Relaxed crystal structures

KSnP (P63mc), relaxed in r2SCAN:
{"group": "P6_3mc", "cell": {"a": 4.01, "c": 12.752}, "sites": [["Sn", "2a", 0, 0, 0], ["P", "2b", "1/3", "2/3", 0.0989], ["K", "2b", "1/3", "2/3", 0.7742]]}

CsSnP (P63mc), relaxed in r2SCAN:
{"group": "P6_3mc", "cell": {"a": 4.097, "c": 13.971}, "sites": [["Sn", "2a", 0, 0, 0], ["P", "2b", "1/3", "2/3", 0.0881], ["Cs", "2b", "1/3", "2/3", 0.7696]]}

RbSnP (P63mc), relaxed in r2SCAN:
{"group": "P6_3mc", "cell": {"a": 4.051, "c": 13.322}, "sites": [["Sn", "2a", 0, 0, 0], ["P", "2b", "1/3", "2/3", 0.0934], ["Rb", "2b", "1/3", "2/3", 0.7725]]}

KSnP (P63mc), relaxed in r2SCAN:
{"group": "P6_3mc", "cell": {"a": 3.995, "c": 12.98}, "sites": [["K", "2a", 0, 0, 0], ["Sn", "2b", "1/3", "2/3", 0.2296], ["P", "2b", "1/3", "2/3", 0.8276]]}

CsRbSn2P2 (P3m1), relaxed in r2SCAN:
{"group": "P3m1", "cell": {"a": 4.071, "c": 13.657}, "sites": [["Sn", "1a", 0, 0, 0], ["P", "1b", "1/3", "2/3", 0.0908], ["Rb", "1c", "2/3", "1/3", 0.2646], ["Sn", "1a", 0, 0, 0.4866], ["P", "1c", "2/3", "1/3", 0.5773], ["Cs", "1b", "1/3", "2/3", 0.7642]]}

Cs3KSn4P4 (P63mc), relaxed in r2SCAN:
{"group": "P6_3mc", "cell": {"a": 8.149, "c": 13.738}, "sites": [["Sn", "2a", 0, 0, 0], ["Sn", "6c", 0.5037, 0.4963, -0.0064], ["P", "2b", "2/3", "1/3", 0.0886], ["P", "6c", 0.1701, 0.8299, 0.0842], ["K", "2b", "2/3", "1/3", 0.7552], ["Cs", "6c", 0.1646, 0.8354, 0.7678]]}

CsRbSn2P2 (Pmc21), relaxed in r2SCAN:
{"group": "Pmc2_1", "cell": {"a": 3.989, "b": 12.831, "c": 8.1}, "sites": [["Cs", "2a", 0, 0.9534, 0.0219], ["Sn", "2a", 0, 0.7053, 0.3146], ["P", "2a", 0, 0.35, 0.1339], ["Rb", "2b", 0.5, 0.5465, 0.9627], ["Sn", "2b", 0.5, 0.7832, 0.6686], ["P", "2b", 0.5, 0.1622, 0.8517]]}

CsRbSn2P2 (P21/m), relaxed in r2SCAN:
{"group": "P2_1/m", "cell": {"a": 8.121, "b": 3.99, "c": 12.835, "beta": 91.54}, "sites": [["Cs", "2e", 0.0315, 0.25, 0.2025], ["Rb", "2e", 0.5297, 0.25, 0.298], ["Sn", "2e", 0.3208, 0.25, 0.966], ["Sn", "2e", 0.8244, 0.25, 0.5399], ["P", "2e", 0.1457, 0.25, 0.5927], ["P", "2e", 0.6296, 0.25, 0.9016]]}
